Relaxed structures from a DFT study of the reaction SiBr* → Br* + Si* on Mo(110) precovered with 14.3 Si per nm²

They can include metastable forms and reference structures, such as a clean host or a free molecule. Learned potentials proposed many of the starting structures, and made any amorphous part.

A slab (Mo64Si16), relaxed in rev-vdW-DF2 with the first 32 atoms held:
80
Lattice="10.9074 0 0 -3.6358 10.2836 0 0 0 25" pbc="T T F"
Mo 0 0 6
Mo 2.727 0 6
Mo 5.454 0 6
Mo 8.181 0 6
Mo -0.909 2.571 6
Mo 1.818 2.571 6
Mo 4.545 2.571 6
Mo 7.272 2.571 6
Mo -1.818 5.142 6
Mo 0.909 5.142 6
Mo 3.636 5.142 6
Mo 6.363 5.142 6
Mo -2.727 7.713 6
Mo 0 7.713 6
Mo 2.727 7.713 6
Mo 5.454 7.713 6
Mo 0.909 1.285 8.226
Mo 3.636 1.285 8.226
Mo 6.363 1.285 8.226
Mo 9.089 1.285 8.226
Mo 0 3.856 8.226
Mo 2.727 3.856 8.226
Mo 5.454 3.856 8.226
Mo 8.181 3.856 8.226
Mo -0.909 6.427 8.226
Mo 1.818 6.427 8.226
Mo 4.545 6.427 8.226
Mo 7.272 6.427 8.226
Mo -1.818 8.998 8.226
Mo 0.909 8.998 8.226
Mo 3.636 8.998 8.226
Mo 6.363 8.998 8.226
Mo -0.004 0.009 10.42
Mo 8.165 0.011 10.423
Mo 7.264 2.586 10.448
Mo 2.734 7.71 10.447
Mo 5.457 7.707 10.426
Mo 1.806 10.277 10.44
Mo 1.8 2.577 10.451
Mo 4.54 2.576 10.477
Mo 9.982 2.582 10.463
Mo -1.79 5.145 10.465
Mo 0.926 5.13 10.456
Mo 3.655 5.136 10.46
Mo 6.368 5.132 10.462
Mo 0.006 7.721 10.456
Mo 8.18 7.699 10.452
Mo -0.917 10.274 10.46
Mo 6.362 9.03 12.549
Mo 6.323 1.24 12.624
Mo 0.881 1.269 12.636
Mo -0.891 6.436 12.624
Mo 3.627 9.003 12.63
Mo 3.626 1.29 12.666
Mo 9.04 1.274 12.673
Mo 0.024 3.848 12.75
Mo 2.74 3.85 12.66
Mo 8.162 3.868 12.673
Mo 1.858 6.419 12.667
Mo 4.631 6.448 12.686
Mo 7.3 6.434 12.676
Mo -1.818 9.017 12.735
Mo 0.869 8.975 12.721
Mo 5.462 3.86 12.767
Si 1.801 2.55 14.737
Si 7.128 2.687 14.676
Si -1.53 5.043 14.683
Si 3.754 5.148 14.696
Si 6.057 7.663 14.697
Si 4.903 0.304 14.79
Si 9.639 2.644 14.83
Si 4.312 2.717 14.845
Si 1.207 4.942 14.816
Si -2.369 7.279 14.827
Si 3.581 7.65 14.842
Si 6.186 10.243 14.837
Si 7.329 0.18 14.854
Si 1.281 0.244 14.979
Si 1.193 7.346 14.964
Si -0.576 8.938 15.086
